Relaxed crystal structures

LuAuSi (P-6m2), relaxed in r2SCAN:
{"group": "P-6m2", "cell": {"a": 4.234, "c": 3.748}, "sites": [["Lu", "1a", 0, 0, 0], ["Au", "1d", "1/3", "2/3", 0.5], ["Si", "1f", "2/3", "1/3", 0.5]]}

LuAuSi (P-6m2), relaxed in r2SCAN:
{"group": "P-6m2", "cell": {"a": 4.226, "c": 11.309}, "sites": [["Lu", "1a", 0, 0, 0], ["Lu", "2g", 0, 0, 0.3326], ["Au", "1d", "1/3", "2/3", 0.5], ["Au", "2h", "1/3", "2/3", 0.1551], ["Si", "1f", "2/3", "1/3", 0.5], ["Si", "2i", "2/3", "1/3", 0.1776]]}
